Relaxed structures from a DFT study of interstitial H in amorphous In-Sn-Zn oxide (In:Sn:Zn = 1:1:1)

They can include metastable forms and reference structures, such as a clean host or a free molecule. Learned potentials proposed many of the starting structures, and made any amorphous part.

A periodic cell (HIn20O90Sn20Zn20, charge +1), relaxed in r2SCAN:
151
Lattice="12.3879 0 0 0 12.3879 0 0 0 12.3879" pbc="T T T"
Zn 5.106 0.019 0.019
O 3.38 5.558 0.077
O 12.081 0.419 0.176
Sn 1.485 1.386 0.164
In 10.724 6.863 0.165
O 2.956 12.337 0.153
O 0.039 3.211 0.322
In 7.443 1.978 0.418
O 2.648 3.031 0.353
Sn 1.482 4.785 0.387
O 4.603 10.293 0.388
O 7.298 12.305 0.509
O 5.43 7.455 0.817
O 11.761 8.739 0.931
O 9.651 1.797 0.967
O 0.331 6.323 1.117
O 9.937 10.975 1.058
Sn 7.416 7.416 1.273
O 10.305 4.538 1.715
Sn 1.232 8.302 1.705
O 1.871 10.245 1.676
Sn 10.854 0.254 1.768
O 4.634 4.263 1.917
O 9.513 7.362 1.918
Zn 4.223 6.285 1.993
O 7.442 5.597 2.15
Zn 5.109 9.293 2.066
In 8.051 11.095 2.069
O 1.677 1.242 2.191
Zn 11.94 3.547 2.302
O 7.144 9.135 2.308
O 7.142 2.481 2.422
O 4.392 1.082 2.492
O 1.393 4.243 2.517
In 3.053 11.854 2.514
Zn 10.703 8.907 2.57
O 2.419 6.992 2.792
In 3.219 2.882 2.923
O 11.301 1.961 3.057
Zn 6.251 4.354 3.163
O 11.899 11.639 3.197
O 9.372 0.133 3.267
In 9.107 2.229 3.282
Sn 9.19 5.745 3.255
In 0.525 5.963 3.448
O 12.367 8.107 3.401
O 6.674 11.764 3.442
O 4.167 10.266 3.48
Sn 6.034 1.278 3.704
O 5.033 7.074 3.721
O 9.636 9.884 3.777
In 0.576 0.986 4.02
O 8.775 4.024 4.145
O 10.947 5.761 4.231
O 5.049 3.045 4.265
Zn 8.061 9.025 4.283
O 8.115 7.102 4.435
O 2.166 12.004 4.545
O 2.12 2.283 4.732
Sn 10.51 11.417 4.765
In 3.232 6.943 4.914
Zn 5.553 10.895 4.885
O 7.692 1.73 4.951
Zn 2.848 10.164 4.994
O 5.09 0.455 5.25
O 3.216 4.868 5.344
O 6.385 5.066 5.318
Sn 6.273 7.147 5.429
In 0.088 8.331 5.518
O 2.075 8.556 5.456
O 6.601 9.34 5.485
O 11.621 0.596 5.61
O 0.772 5.886 5.58
Sn 3.271 0.77 5.929
O 11.841 10.28 5.886
In 8.012 3.583 6.081
Sn 4.848 3.982 6.124
O 11.888 3.47 6.235
In 1.609 3.772 6.235
Sn 11.215 5.399 6.332
Zn 7.947 0.501 6.382
O 4.527 7.385 6.441
O 9.298 11.489 6.375
O 3.743 11.123 6.452
O 9.286 5.089 6.675
O 11.092 7.46 6.756
Zn 10.953 1.911 6.944
O 3.623 2.555 6.941
In 0.359 11.777 7.072
O 1.745 0.887 7.267
O 6.305 3.099 7.252
O 9.08 2.146 7.374
O 6.941 7.365 7.357
O 6.712 11.822 7.395
Zn 6.898 9.645 7.455
H 11.267 9.656 7.482
Zn 8.205 6.073 7.879
O 4.657 5.064 8.017
O 1.639 10.498 8.101
O 11.324 0.325 8.34
Zn 5.082 7.473 8.34
O 1.561 3.748 8.376
O 11.56 5.524 8.391
Sn 3.6 10.745 8.399
O 5.204 9.571 8.541
O 11.147 9.627 8.46
In 9.588 11.302 8.53
O 4.137 0.313 8.802
In 2.644 1.915 8.943
Sn 11.117 7.467 8.851
O 8.201 9.774 8.938
Sn 6.221 0.342 9.054
Sn 5.811 3.876 9.156
O 7.747 4.562 9.191
O 9.216 7.026 9.177
In 2.864 5.062 9.272
In 8.73 2.513 9.437
O 0.552 7.813 9.534
Zn 0.699 9.707 9.508
O 8.303 0.356 9.564
O 6.557 2.159 9.79
O 3.62 6.908 9.836
Zn 12.048 4.444 9.866
O 3.921 3.347 10.101
O 6.269 7.755 10.247
O 3.393 10.046 10.318
In 11.674 0.671 10.392
O 10.75 2.624 10.352
Sn 8.313 8.341 10.39
O 1.28 1.396 10.517
O 10.238 11.5 10.649
O 5.949 11.7 10.705
O 1.26 5.226 10.802
Zn 1.897 7.259 10.774
In 5.525 9.662 10.851
O 10.409 8.371 10.964
O 5.811 4.866 11.14
Zn 7.825 5.192 11.073
O 0.704 10.632 11.178
O 10.761 5.199 11.321
Zn 8.16 11.536 11.263
Zn 4.916 6.713 11.368
O 8.43 3.39 11.609
O 7.648 9.647 11.761
O 8.315 6.827 11.939
In 11.164 10.146 11.901
Sn 2.549 10.358 12.103
O 5.423 2.003 12.335
Sn 10.37 3.474 12.286
Sn 4.487 3.74 12.251
O 2.224 8.313 12.328

A periodic cell (HIn20O90Sn20Zn20, charge +1), relaxed in HSE06:
151
Lattice="12.3879 0 0 0 12.3879 0 0 0 12.3879" pbc="T T T"
O 3.357 5.537 0.076
O 12.071 0.445 0.186
Sn 1.484 1.371 0.156
In 10.723 6.9 0.16
O 2.942 12.324 0.155
O 2.621 3.024 0.321
O 0.014 3.226 0.317
Sn 1.462 4.774 0.384
O 4.6 10.293 0.358
In 7.426 1.992 0.45
O 7.31 12.329 0.495
O 5.435 7.44 0.84
O 11.767 8.748 0.945
O 9.646 1.804 1.001
O 0.329 6.324 1.101
O 9.942 11.001 1.067
Sn 7.412 7.384 1.303
O 10.295 4.516 1.737
Sn 1.234 8.294 1.696
O 1.902 10.222 1.679
Sn 10.859 0.268 1.785
O 4.602 4.241 1.913
O 9.513 7.332 1.917
Zn 4.197 6.273 1.99
Zn 5.124 9.303 2.011
In 8.055 11.109 2.038
O 1.682 1.244 2.181
O 7.45 5.572 2.158
Zn 11.939 3.527 2.302
O 7.171 9.133 2.276
O 7.137 2.48 2.446
O 4.39 1.075 2.493
O 1.384 4.248 2.504
In 3.059 11.848 2.512
Zn 10.706 8.88 2.586
O 2.411 6.994 2.788
In 3.214 2.858 2.92
O 11.309 1.944 3.068
Zn 6.212 4.363 3.176
Sn 9.201 5.712 3.249
O 11.899 11.645 3.202
O 9.384 0.123 3.284
In 9.098 2.208 3.295
In 0.531 5.964 3.437
O 12.384 8.099 3.398
O 6.691 11.786 3.397
O 4.186 10.255 3.453
Sn 6.026 1.28 3.711
O 5.032 7.002 3.744
O 9.67 9.868 3.811
In 0.588 0.972 4.017
O 8.834 4.001 4.166
O 10.954 5.767 4.219
O 5.032 3.029 4.273
Zn 8.085 8.997 4.274
O 8.1 7.075 4.406
O 2.186 12.004 4.521
O 2.118 2.281 4.726
Zn 5.597 10.869 4.804
Sn 10.524 11.418 4.771
In 3.244 6.919 4.928
O 7.677 1.735 4.956
Zn 2.889 10.156 4.992
O 5.074 0.401 5.207
O 6.386 5.041 5.314
O 3.232 4.862 5.389
Sn 6.281 7.121 5.432
O 2.093 8.542 5.433
In 0.11 8.362 5.49
O 6.617 9.324 5.471
O 11.641 0.588 5.61
O 0.777 5.854 5.553
Sn 3.277 0.755 5.918
O 11.858 10.29 5.898
In 8.026 3.594 6.08
Sn 4.858 3.958 6.136
O 11.895 3.478 6.241
In 1.61 3.771 6.217
Sn 11.225 5.394 6.306
Zn 7.968 0.521 6.399
O 4.543 7.385 6.434
O 9.327 11.514 6.386
O 3.692 11.141 6.479
O 9.303 5.099 6.678
O 11.138 7.457 6.716
Zn 10.96 1.91 6.94
O 3.674 2.502 6.926
In 0.363 11.791 7.088
O 1.754 0.888 7.252
O 6.333 3.125 7.26
O 6.949 7.338 7.345
O 9.088 2.167 7.382
Zn 6.888 9.668 7.447
O 6.708 11.852 7.398
H 11.281 9.675 7.469
Zn 8.228 6.072 7.91
O 4.662 5.037 8.023
O 1.622 10.52 8.141
O 11.33 0.327 8.35
O 1.624 3.739 8.331
Zn 5.091 7.491 8.332
O 11.568 5.542 8.37
O 11.142 9.617 8.441
Sn 3.581 10.765 8.414
O 5.186 9.598 8.532
In 9.593 11.306 8.539
O 4.13 0.312 8.822
Sn 11.122 7.48 8.782
In 2.644 1.911 8.926
O 8.215 9.771 8.918
Sn 6.212 0.352 9.048
Sn 5.818 3.88 9.162
O 7.749 4.561 9.222
O 9.245 7.066 9.187
In 2.875 5.043 9.275
In 8.718 2.513 9.44
Zn 0.682 9.713 9.535
O 8.3 0.36 9.553
O 0.484 7.824 9.601
O 6.556 2.16 9.771
O 3.605 6.886 9.835
Zn 11.98 4.528 9.915
O 3.926 3.338 10.099
O 6.259 7.785 10.24
O 3.389 10.056 10.32
In 11.659 0.704 10.397
O 10.706 2.631 10.379
Sn 8.311 8.365 10.399
O 1.273 1.385 10.514
O 10.262 11.516 10.643
O 5.931 11.726 10.693
O 1.251 5.213 10.799
Zn 1.888 7.24 10.773
In 5.528 9.691 10.827
O 10.347 8.417 11.036
O 5.789 4.86 11.143
Zn 7.807 5.184 11.11
O 0.704 10.612 11.22
Zn 8.155 11.564 11.246
O 10.716 5.21 11.363
Zn 4.926 6.718 11.36
O 8.414 3.388 11.649
O 7.621 9.695 11.712
O 8.262 6.851 11.945
In 11.155 10.164 11.922
Sn 2.551 10.344 12.106
Sn 4.458 3.74 12.243
O 5.42 2.027 12.339
Sn 10.347 3.474 12.315
O 2.22 8.307 12.326
Zn 5.085 0.045 12.378

A periodic cell (HIn20O90Sn20Zn20, charge -1), relaxed in r2SCAN:
151
Lattice="12.3879 0 0 0 12.3879 0 0 0 12.3879" pbc="T T T"
O 3.389 5.546 0.064
In 10.817 6.99 0.054
O 12.069 0.462 0.188
Sn 1.481 1.394 0.165
O 2.963 12.36 0.159
O 2.632 3.042 0.326
O 0.017 3.242 0.327
In 7.438 1.957 0.447
Sn 1.475 4.797 0.378
O 4.619 10.342 0.395
O 7.283 12.284 0.51
O 5.426 7.48 0.798
O 9.627 1.804 0.988
O 11.833 8.815 0.987
O 0.33 6.341 1.086
O 9.91 11.062 1.059
Sn 7.43 7.441 1.219
O 10.232 4.467 1.7
Sn 1.276 8.326 1.737
O 1.926 10.262 1.708
Sn 10.843 0.309 1.781
O 4.637 4.251 1.917
O 9.544 7.337 1.863
Zn 4.256 6.284 1.966
Zn 5.148 9.332 2.03
O 7.421 5.614 2.102
In 8.076 11.104 2.1
O 1.688 1.279 2.195
Zn 11.914 3.599 2.321
O 7.168 9.132 2.299
O 7.136 2.471 2.444
O 4.414 1.113 2.49
O 1.4 4.258 2.502
In 3.097 11.881 2.499
Zn 10.748 8.818 2.623
O 2.475 6.974 2.75
In 3.21 2.886 2.938
O 11.301 2.001 3.081
O 11.92 11.683 3.147
Zn 6.262 4.366 3.178
Sn 9.197 5.711 3.161
O 9.384 0.158 3.307
In 9.108 2.252 3.31
In 0.576 5.987 3.447
O 0.018 8.069 3.441
O 4.219 10.276 3.463
O 6.689 11.773 3.458
Sn 6.033 1.28 3.736
O 5.109 6.994 3.728
O 9.641 9.901 3.71
In 0.574 0.986 4.04
O 8.684 4.053 4.136
O 10.979 5.56 4.098
O 5.048 3.05 4.281
Zn 8.12 8.988 4.286
O 8.157 7.065 4.401
O 2.205 12.024 4.489
O 2.101 2.299 4.747
Sn 10.563 11.397 4.743
In 3.324 6.931 4.894
Zn 2.837 10.183 4.934
Zn 5.575 10.879 4.889
O 7.687 1.722 4.976
O 5.05 0.428 5.238
O 2.14 8.527 5.267
O 3.227 4.871 5.358
O 6.389 5.035 5.365
Sn 6.35 7.108 5.449
O 6.645 9.316 5.473
O 11.627 0.574 5.624
O 0.757 5.845 5.555
In 0.163 8.324 5.662
O 12.034 10.326 5.654
Sn 3.235 0.728 5.952
In 7.989 3.569 6.106
Sn 4.832 3.955 6.148
O 11.858 3.453 6.215
In 1.569 3.808 6.215
Sn 11.166 5.382 6.214
Zn 8.038 0.473 6.396
O 10.792 7.425 6.397
O 9.346 11.428 6.362
O 4.6 7.37 6.452
O 3.691 11.085 6.454
O 9.299 4.996 6.755
O 3.616 2.506 6.941
Zn 10.974 1.884 6.954
In 0.272 11.611 7.169
O 1.706 0.772 7.284
O 6.284 3.06 7.273
O 6.693 11.816 7.317
O 9.074 2.11 7.362
O 7.043 7.337 7.36
Zn 6.916 9.676 7.434
H 0.594 8.043 7.556
O 4.668 5.055 8.03
Zn 8.368 6.121 7.972
O 11.711 5.7 8.205
O 1.636 10.432 8.233
O 1.606 3.75 8.326
Zn 5.173 7.474 8.34
O 11.322 0.368 8.351
Sn 11.283 7.714 8.432
Sn 3.58 10.726 8.412
O 5.212 9.586 8.519
O 11.258 9.788 8.501
In 9.67 11.209 8.541
O 4.135 0.298 8.776
In 2.609 1.896 8.911
Sn 6.227 0.316 9.002
O 8.166 9.785 8.951
Sn 5.819 3.86 9.164
O 7.76 4.561 9.204
O 9.456 7.177 9.161
In 2.869 5.051 9.278
In 8.715 2.454 9.43
O 8.289 0.297 9.492
Zn 0.566 9.695 9.61
O 6.562 2.131 9.784
O 3.544 6.931 9.827
Zn 11.974 4.915 9.87
O 3.917 3.322 10.09
O 0.118 7.846 10.112
O 6.237 7.712 10.176
O 3.433 10.039 10.347
In 11.659 0.7 10.397
O 10.629 2.558 10.405
Sn 8.328 8.34 10.383
O 1.275 1.401 10.518
Zn 1.844 7.334 10.743
O 10.217 11.559 10.691
O 5.946 11.71 10.672
O 1.277 5.249 10.793
In 5.529 9.657 10.824
O 5.773 4.864 11.122
Zn 7.776 5.152 11.102
O 0.735 10.7 11.246
Zn 8.147 11.507 11.25
O 10.72 5.224 11.334
Zn 4.873 6.727 11.347
O 10.106 8.599 11.338
O 8.385 3.39 11.651
O 7.509 9.621 11.736
O 8.235 6.801 11.88
In 11.184 10.239 11.971
Sn 2.57 10.37 12.121
Sn 4.478 3.728 12.247
O 5.424 1.999 12.329
Sn 10.347 3.468 12.269
Zn 5.13 0.008 12.383
O 2.274 8.325 12.354

A periodic cell (HIn20O90Sn20Zn20, charge -1), relaxed in HSE06:
151
Lattice="12.3879 0 0 0 12.3879 0 0 0 12.3879" pbc="T T T"
O 3.374 5.527 0.071
In 10.793 6.978 0.105
O 12.068 0.483 0.195
Sn 1.48 1.384 0.155
O 2.945 12.346 0.161
O 2.609 3.037 0.291
O 0 3.257 0.317
Sn 1.462 4.788 0.378
O 4.615 10.342 0.365
In 7.427 1.974 0.48
O 7.303 12.309 0.498
O 5.431 7.462 0.822
O 9.627 1.817 1.027
O 11.825 8.805 1.003
O 0.329 6.339 1.074
O 9.926 11.082 1.065
Sn 7.421 7.402 1.262
O 10.239 4.486 1.695
Sn 1.27 8.322 1.732
O 1.945 10.243 1.705
Sn 10.853 0.322 1.791
O 4.604 4.227 1.916
O 9.531 7.314 1.887
Zn 4.221 6.271 1.959
Zn 5.158 9.338 1.981
O 7.427 5.585 2.124
In 8.088 11.112 2.074
O 1.693 1.284 2.184
Zn 11.908 3.589 2.311
O 7.187 9.132 2.265
O 4.409 1.101 2.491
O 7.128 2.471 2.469
O 1.39 4.264 2.49
In 3.091 11.876 2.495
Zn 10.754 8.801 2.649
O 2.46 6.976 2.744
In 3.203 2.862 2.936
O 11.309 1.992 3.085
Zn 6.21 4.382 3.199
Sn 9.204 5.682 3.172
O 11.92 11.695 3.153
O 9.399 0.149 3.315
In 9.097 2.223 3.321
In 0.577 5.991 3.443
O 0.034 8.068 3.442
O 4.23 10.27 3.433
O 6.708 11.793 3.413
Sn 6.022 1.279 3.74
O 5.101 6.926 3.747
O 9.657 9.899 3.733
In 0.582 0.984 4.036
O 10.983 5.583 4.098
O 8.757 4.022 4.157
O 5.023 3.027 4.292
Zn 8.143 8.964 4.294
O 8.136 7.043 4.386
O 2.216 12.03 4.473
O 2.096 2.304 4.744
Sn 10.574 11.403 4.748
Zn 5.617 10.854 4.801
In 3.326 6.912 4.908
Zn 2.874 10.179 4.934
O 7.67 1.722 4.981
O 5.037 0.375 5.198
O 2.155 8.519 5.234
O 6.386 5.006 5.346
O 3.239 4.867 5.405
O 0.761 5.83 5.537
Sn 6.348 7.081 5.452
O 6.655 9.303 5.466
O 11.637 0.581 5.617
In 0.185 8.349 5.661
O 12.04 10.343 5.668
Sn 3.243 0.716 5.94
In 8.003 3.573 6.102
O 11.863 3.476 6.232
In 1.564 3.815 6.201
Sn 4.84 3.931 6.16
Sn 11.171 5.394 6.206
Zn 8.049 0.489 6.412
O 4.608 7.371 6.443
O 10.813 7.432 6.376
O 9.364 11.451 6.364
O 3.641 11.102 6.48
O 9.306 5.006 6.745
O 3.67 2.453 6.932
Zn 10.983 1.89 6.953
In 0.284 11.639 7.165
O 1.712 0.789 7.265
O 6.312 3.087 7.279
O 7.032 7.291 7.35
O 6.686 11.848 7.329
O 9.082 2.125 7.369
Zn 6.9 9.716 7.427
H 0.6 8.076 7.527
O 4.675 5.027 8.034
Zn 8.379 6.111 7.989
O 11.701 5.728 8.192
O 1.668 3.744 8.292
Zn 5.181 7.492 8.332
O 1.621 10.48 8.265
O 11.329 0.363 8.357
Sn 11.27 7.733 8.401
Sn 3.563 10.747 8.428
O 5.194 9.612 8.512
O 11.242 9.777 8.505
In 9.676 11.205 8.54
O 4.128 0.297 8.797
In 2.611 1.892 8.896
O 8.184 9.771 8.919
Sn 6.217 0.324 9.007
Sn 5.829 3.864 9.17
O 7.765 4.549 9.233
O 9.456 7.198 9.163
In 2.886 5.037 9.282
In 8.704 2.443 9.429
O 8.285 0.292 9.487
Zn 0.548 9.696 9.612
O 6.564 2.131 9.768
O 3.55 6.907 9.828
Zn 11.956 5.067 9.907
O 0.134 7.822 10.049
O 3.927 3.317 10.089
O 6.236 7.748 10.179
O 3.428 10.043 10.349
In 11.65 0.703 10.402
O 10.568 2.513 10.449
Sn 8.332 8.358 10.386
O 1.27 1.384 10.512
Zn 1.849 7.325 10.745
O 10.238 11.547 10.685
O 5.923 11.733 10.666
O 1.285 5.252 10.796
In 5.535 9.685 10.803
O 5.759 4.856 11.127
Zn 7.769 5.152 11.13
Zn 8.155 11.538 11.233
Zn 4.895 6.727 11.341
O 0.722 10.661 11.276
O 10.689 5.234 11.36
O 10.105 8.574 11.364
O 8.372 3.401 11.704
O 7.519 9.676 11.677
O 8.187 6.828 11.898
In 11.168 10.223 11.982
Sn 2.565 10.358 12.119
Sn 4.456 3.726 12.241
O 5.424 2.019 12.337
Sn 10.334 3.466 12.281
Zn 5.118 0.027 12.368
O 2.261 8.324 12.355

A periodic cell (HIn20O90Sn20Zn20, charge +1), relaxed in r2SCAN:
151
Lattice="12.3879 0 0 0 12.3879 0 0 0 12.3879" pbc="T T T"
O 3.447 5.545 0.112
O 12.079 0.435 0.181
Sn 1.467 1.423 0.183
In 10.731 6.695 0.196
O 2.947 12.375 0.18
O 0.073 3.222 0.315
In 7.501 1.921 0.387
O 2.68 3.035 0.361
Sn 1.534 4.791 0.401
O 4.62 10.364 0.394
O 7.384 12.241 0.457
O 5.414 7.535 0.814
O 11.806 8.703 0.9
O 9.678 1.841 0.965
O 0.379 6.321 1.105
Sn 7.443 7.62 1.108
O 9.977 10.931 1.116
O 10.298 4.701 1.45
Sn 10.837 0.288 1.748
Sn 1.257 8.323 1.714
O 1.854 10.287 1.689
O 4.697 4.254 1.924
O 9.506 7.451 1.878
Zn 4.322 6.313 2.032
O 7.381 5.819 2.149
Zn 5.109 9.381 2.095
In 8.055 11.127 2.113
O 1.664 1.287 2.208
Zn 11.833 3.676 2.263
O 7.142 2.421 2.383
O 7.12 9.189 2.385
O 1.393 4.253 2.521
Zn 10.702 8.993 2.492
In 3.028 11.908 2.529
O 4.36 1.146 2.566
O 2.454 7.021 2.814
In 3.218 2.935 2.955
O 11.261 2.08 3.078
Zn 6.379 4.332 3.08
Sn 9.129 5.849 3.202
O 11.909 11.735 3.17
O 9.37 0.162 3.26
In 9.095 2.265 3.296
In 0.56 5.991 3.438
O 12.344 8.096 3.369
O 4.151 10.327 3.506
O 6.648 11.798 3.483
Sn 6.021 1.314 3.738
O 5.06 7.058 3.795
O 9.648 9.891 3.788
In 0.548 1.069 4.022
O 8.508 4.111 3.995
O 10.942 5.478 4.065
O 5.11 3.151 4.286
Zn 8.016 9.081 4.254
O 8.266 7.16 4.591
O 2.142 12.055 4.564
Sn 10.537 11.436 4.74
O 2.117 2.327 4.76
O 7.721 1.731 4.957
In 3.253 6.998 4.952
Zn 2.801 10.204 4.987
Zn 5.531 10.955 4.991
O 5.078 0.556 5.314
O 3.157 4.925 5.434
O 6.417 5.134 5.538
Sn 6.3 7.189 5.489
In 0.062 8.375 5.482
O 2.063 8.585 5.48
O 6.593 9.351 5.507
O 11.622 0.625 5.618
O 0.655 6.064 5.575
O 11.974 10.347 5.689
H 9.855 7.619 5.795
Sn 3.238 0.795 5.949
In 7.958 3.572 6.07
Sn 4.831 4.026 6.156
Sn 11.18 5.386 6.232
O 11.916 3.49 6.316
In 1.62 3.756 6.324
O 10.7 7.482 6.274
Zn 8.018 0.476 6.404
O 3.77 11.13 6.436
O 9.341 11.441 6.369
O 4.545 7.395 6.499
O 9.289 5.026 6.658
Zn 10.965 1.875 6.976
O 3.54 2.618 6.985
In 0.355 11.698 7.059
O 6.249 3.005 7.24
O 1.735 0.856 7.312
O 9.084 2.133 7.329
O 6.701 11.742 7.302
O 6.997 7.427 7.406
Zn 6.915 9.618 7.511
Zn 8.192 6.02 7.874
O 4.697 5.046 8.067
O 1.673 10.454 8.087
O 11.644 5.859 8.203
O 11.354 0.238 8.351
Zn 5.096 7.455 8.385
Sn 3.609 10.729 8.39
O 1.495 3.823 8.477
O 11.229 9.559 8.492
In 9.709 11.109 8.5
O 5.205 9.559 8.576
O 4.178 0.282 8.819
Sn 6.269 0.235 9.003
In 2.635 1.885 8.985
Sn 11.085 7.63 9.048
Sn 5.823 3.766 9.148
O 7.738 4.494 9.147
O 9.206 7.019 9.135
O 8.154 9.782 9.126
In 2.949 5.053 9.327
O 8.343 0.251 9.413
In 8.742 2.394 9.406
Zn 0.644 9.734 9.477
Zn 12.268 4.736 9.657
O 0.548 7.834 9.723
O 6.585 2.05 9.785
O 3.665 6.924 9.857
O 3.938 3.278 10.098
O 10.678 2.404 10.348
O 6.247 7.708 10.268
O 3.395 10.084 10.343
In 11.71 0.543 10.402
Sn 8.274 8.225 10.43
O 1.288 1.373 10.534
O 10.186 11.418 10.687
O 6.082 11.584 10.686
O 1.38 5.294 10.829
Zn 1.981 7.307 10.824
In 5.469 9.594 10.883
Zn 7.797 5.097 11.046
O 10.371 8.283 11.023
O 5.807 4.802 11.129
O 10.903 5.148 11.12
O 0.677 10.691 11.161
Zn 8.184 11.472 11.187
Zn 4.91 6.666 11.424
O 8.451 3.338 11.558
O 8.36 6.679 11.908
In 11.162 10.084 11.909
O 7.626 9.324 12.017
Sn 10.436 3.44 12.122
Sn 2.518 10.416 12.111
O 5.461 1.938 12.34
Sn 4.533 3.693 12.29
O 2.302 8.366 12.371
Zn 5.151 12.355 12.364

A periodic cell (HIn20O90Sn20Zn20, charge +1), relaxed in HSE06:
151
Lattice="12.3879 0 0 0 12.3879 0 0 0 12.3879" pbc="T T T"
O 3.439 5.524 0.114
O 12.074 0.455 0.189
Sn 1.464 1.419 0.177
In 10.731 6.682 0.204
O 2.929 12.365 0.186
O 2.668 3.03 0.331
O 0.071 3.225 0.304
In 7.504 1.922 0.405
Sn 1.529 4.783 0.399
O 4.616 10.369 0.366
O 7.408 12.251 0.449
O 5.424 7.529 0.832
O 11.804 8.697 0.903
O 9.682 1.849 0.984
O 0.381 6.315 1.09
Sn 7.447 7.62 1.108
O 9.99 10.95 1.12
O 10.304 4.696 1.436
Sn 1.255 8.319 1.703
O 1.876 10.269 1.689
Sn 10.841 0.299 1.756
O 4.678 4.235 1.919
O 9.503 7.433 1.878
Zn 4.307 6.314 2.042
Zn 5.123 9.403 2.054
In 8.07 11.14 2.103
O 1.666 1.295 2.199
Zn 11.834 3.663 2.25
O 7.387 5.825 2.154
O 7.142 2.418 2.392
O 7.138 9.2 2.368
O 1.389 4.262 2.51
Zn 10.7 8.978 2.499
In 3.027 11.914 2.522
O 4.356 1.15 2.577
O 2.438 7.025 2.808
In 3.214 2.923 2.955
O 11.263 2.076 3.083
Zn 6.37 4.327 3.062
Sn 9.12 5.849 3.215
O 11.905 11.748 3.174
O 9.383 0.163 3.267
In 9.092 2.257 3.302
In 0.551 5.998 3.424
O 12.351 8.101 3.356
O 4.166 10.34 3.48
O 6.665 11.826 3.452
Sn 6.018 1.323 3.744
O 5.037 7.005 3.83
O 9.658 9.897 3.8
In 0.554 1.064 4.014
O 8.524 4.104 3.992
O 10.936 5.494 4.058
Zn 8.021 9.067 4.242
O 5.106 3.152 4.291
O 2.155 12.063 4.544
O 8.246 7.15 4.585
Sn 10.549 11.438 4.745
O 2.117 2.321 4.753
Zn 5.555 10.946 4.927
O 7.718 1.742 4.959
In 3.238 6.977 4.976
Zn 2.829 10.207 4.979
O 5.07 0.53 5.287
O 3.147 4.917 5.484
O 0.642 6.107 5.546
Sn 6.288 7.18 5.498
In 0.074 8.388 5.457
O 2.072 8.588 5.452
O 6.59 9.34 5.496
O 11.637 0.629 5.616
O 6.415 5.132 5.562
O 11.984 10.355 5.699
H 9.87 7.627 5.782
Sn 3.242 0.784 5.937
In 7.964 3.584 6.067
Sn 4.835 4.018 6.162
Sn 11.192 5.41 6.225
O 10.715 7.495 6.249
O 11.936 3.524 6.326
In 1.637 3.713 6.34
Zn 8.031 0.489 6.414
O 9.367 11.464 6.376
O 4.54 7.388 6.502
O 3.735 11.153 6.454
O 9.304 5.032 6.649
Zn 10.972 1.89 6.961
O 3.56 2.589 6.967
In 0.356 11.713 7.067
O 6.26 3.016 7.236
O 1.744 0.862 7.301
O 9.095 2.154 7.335
O 6.709 11.758 7.314
O 6.987 7.422 7.404
Zn 6.899 9.618 7.512
Zn 8.204 6.023 7.877
O 4.693 5.014 8.074
O 1.661 10.486 8.114
O 11.632 5.886 8.201
O 11.361 0.229 8.363
Zn 5.078 7.466 8.384
Sn 3.594 10.75 8.398
O 1.524 3.811 8.477
O 11.21 9.55 8.509
In 9.713 11.106 8.507
O 5.179 9.576 8.571
O 4.184 0.276 8.841
Sn 6.274 0.227 9.007
In 2.637 1.871 8.986
Sn 5.827 3.755 9.143
O 9.196 7.04 9.144
Sn 11.071 7.638 9.069
O 8.156 9.783 9.135
O 7.731 4.484 9.157
In 2.965 5.027 9.342
O 8.347 0.249 9.414
In 8.737 2.386 9.406
Zn 0.633 9.732 9.486
Zn 12.269 4.776 9.659
O 0.526 7.833 9.743
O 6.588 2.041 9.762
O 3.663 6.899 9.858
O 3.947 3.256 10.09
O 6.232 7.743 10.282
O 3.386 10.102 10.345
In 11.698 0.55 10.409
O 10.649 2.388 10.369
Sn 8.264 8.23 10.441
O 1.285 1.352 10.534
O 10.202 11.412 10.69
O 6.087 11.584 10.682
O 1.389 5.283 10.829
Zn 1.979 7.299 10.817
In 5.453 9.612 10.863
O 10.361 8.272 11.04
O 5.789 4.785 11.13
Zn 7.782 5.079 11.061
O 10.897 5.144 11.129
O 0.671 10.669 11.187
Zn 8.195 11.472 11.181
Zn 4.915 6.659 11.43
O 8.448 3.327 11.577
O 8.33 6.681 11.904
In 11.155 10.074 11.918
O 7.642 9.314 12.028
Sn 10.43 3.439 12.126
Sn 2.51 10.41 12.112
O 5.47 1.949 12.342
Sn 4.521 3.685 12.29
Zn 5.144 12.367 12.343
O 2.294 8.367 12.367
